Relaxed structures: P41212 SiO2(001) on P4/nmm Ba2OTe(001)

1 cell of SiO2(001) on 1 of Ba2OTe(001), with [010] along [100]; the film is strained by +1.8% and +1.8% in the plane and −1.0% along its normal. The learned potential PET-MAD placed the film on the substrate, for up to three pairs of terminations. DFT then relaxed up to 6 Å on each side of the interface, with the rest of the substrate held and the rest of the film rigid, and the same atoms of each slab alone.

The interface (8 Ba, 26 O, 11 Si and 4 Te atoms), relaxed in r2SCAN+rVV10:
49
Lattice="5.0417 0 0 0 5.0417 0 0 0 50.4" pbc="T T F"
Ba 0.003 2.524 7.444
Te 2.523 0.003 7.766
O 0.005 2.526 9.824
Ba 5.036 0 10.73
Ba 2.514 2.521 10.726
O 2.521 0 11.606
Te 0 2.521 13.691
Ba 2.521 0 14.045
Ba 0 2.521 17.36
Te 2.521 0 17.714
O 0 2.521 19.798
Ba 2.532 2.503 20.686
Ba 0.045 5.04 20.674
O 2.598 5.015 21.63
Te 5.025 2.549 23.295
Ba 2.663 4.955 24.167
O 2.282 2.313 25.554
Si 0.723 2.201 25.663
O 0.21 0.641 25.975
O 0.011 3.183 26.754
Si 4.916 4.712 27.241
O 3.38 4.95 27.674
O 0.865 0.001 28.47
Si 2.401 0.221 28.921
O 2.591 1.752 29.386
O 2.732 4.275 30.154
Si 2.921 2.74 30.619
O 4.455 2.534 31.078
O 1.935 2.421 31.857
Si 0.4 2.215 32.315
O 0.197 0.681 32.774
O 0.076 3.202 33.553
Si 4.919 4.737 34.013
O 3.385 4.946 34.471
O 0.864 0.015 35.251
Si 2.398 0.22 35.71
O 2.599 1.754 36.17
O 2.724 4.275 36.947
Si 2.921 2.74 37.408
O 4.455 2.534 37.866
O 1.938 2.417 38.65
Si 0.398 2.23 39.106
O 0.187 0.7 39.578
O 0.102 3.22 40.345
Si 4.954 4.745 40.823
O 3.424 4.906 41.322
O 0.943 0.077 42.013
Si 2.397 0.725 42.204
O 2.721 1.996 42.957

The strained slab of P41212 SiO2(001) alone (22 O and 11 Si atoms), relaxed in r2SCAN+rVV10:
33
Lattice="5.0417 0 0 0 5.0417 0 0 0 32" pbc="T T F"
O 2.24 2.544 7.113
Si 0.937 2.216 7.807
O 0.291 0.761 7.991
O 0.05 3.241 8.665
Si 4.949 4.768 9.171
O 3.433 4.971 9.667
O 0.907 5.024 10.422
Si 2.434 0.208 10.898
O 2.598 1.746 11.368
O 2.749 4.266 12.139
Si 2.936 2.732 12.602
O 4.47 2.525 13.061
O 1.95 2.412 13.841
Si 0.415 2.207 14.299
O 0.212 0.672 14.757
O 0.091 3.193 15.536
Si 4.934 4.728 15.996
O 3.401 4.938 16.455
O 0.879 0.007 17.234
Si 2.413 0.211 17.693
O 2.614 1.745 18.153
O 2.739 4.266 18.93
Si 2.936 2.732 19.391
O 4.47 2.525 19.85
O 1.953 2.409 20.634
Si 0.413 2.221 21.09
O 0.202 0.691 21.561
O 0.117 3.212 22.328
Si 4.969 4.736 22.806
O 3.438 4.898 23.305
O 0.958 0.068 23.996
Si 2.412 0.717 24.188
O 2.736 1.987 24.94

The interface (8 Ba, 26 O, 11 Si and 4 Te atoms), relaxed in r2SCAN+rVV10:
49
Lattice="5.0417 0 0 0 5.0417 0 0 0 50.4" pbc="T T F"
Ba 0.003 2.524 7.278
Te 2.523 0.003 7.6
O 0.005 2.526 9.658
Ba 5.036 0 10.564
Ba 2.514 2.521 10.56
O 2.521 0 11.441
Te 0 2.521 13.525
Ba 2.521 0 13.879
Ba 0 2.521 17.194
Te 2.521 0 17.548
O 0 2.521 19.633
Ba 2.509 2.506 20.522
Ba 4.993 5.041 20.509
O 2.438 5.02 21.471
Te 0.025 2.551 23.113
Ba 2.357 4.959 24.018
O 2.803 2.281 25.392
Si 4.366 2.21 25.485
O 4.962 0.693 25.841
O 0.022 3.235 26.554
Si 4.753 4.718 27.1
O 3.215 4.863 27.572
O 0.698 0.019 28.323
Si 2.23 0.187 28.799
O 2.45 1.715 29.261
O 2.528 4.24 30.042
Si 2.746 2.708 30.499
O 4.28 2.502 30.958
O 1.759 2.388 31.738
Si 0.225 2.183 32.195
O 0.022 0.648 32.654
O 4.943 3.169 33.433
Si 4.744 4.704 33.893
O 3.21 4.914 34.352
O 0.689 5.025 35.131
Si 2.223 0.187 35.59
O 2.424 1.721 36.05
O 2.548 4.243 36.827
Si 2.746 2.708 37.288
O 4.28 2.502 37.747
O 1.759 2.414 38.534
Si 0.223 2.214 38.993
O 0.033 0.697 39.5
O 4.927 3.219 40.207
Si 4.786 4.741 40.728
O 3.285 5.017 41.261
O 0.811 4.944 41.928
Si 2.237 4.274 42.234
O 2.546 3.088 43.116

The strained slab of P41212 SiO2(001) alone (22 O and 11 Si atoms), relaxed in r2SCAN+rVV10:
33
Lattice="5.0417 0 0 0 5.0417 0 0 0 32" pbc="T T F"
O 3.035 2.505 6.864
Si 4.278 2.202 7.668
O 4.961 0.778 7.951
O 0.011 3.253 8.611
Si 4.77 4.751 9.146
O 3.256 4.886 9.688
O 0.728 5.039 10.376
Si 2.241 0.18 10.891
O 2.435 1.714 11.361
O 2.516 4.236 12.142
Si 2.734 2.705 12.602
O 4.268 2.498 13.06
O 1.747 2.385 13.84
Si 0.213 2.179 14.298
O 0.01 0.645 14.757
O 4.931 3.166 15.535
Si 4.732 4.701 15.995
O 3.198 4.91 16.454
O 0.677 5.021 17.233
Si 2.211 0.184 17.692
O 2.412 1.718 18.153
O 2.536 4.239 18.929
Si 2.734 2.705 19.39
O 4.268 2.498 19.849
O 1.747 2.411 20.636
Si 0.21 2.211 21.095
O 0.021 0.694 21.602
O 4.915 3.215 22.31
Si 4.774 4.737 22.83
O 3.273 5.014 23.364
O 0.799 4.941 24.03
Si 2.225 4.27 24.336
O 2.533 3.084 25.218
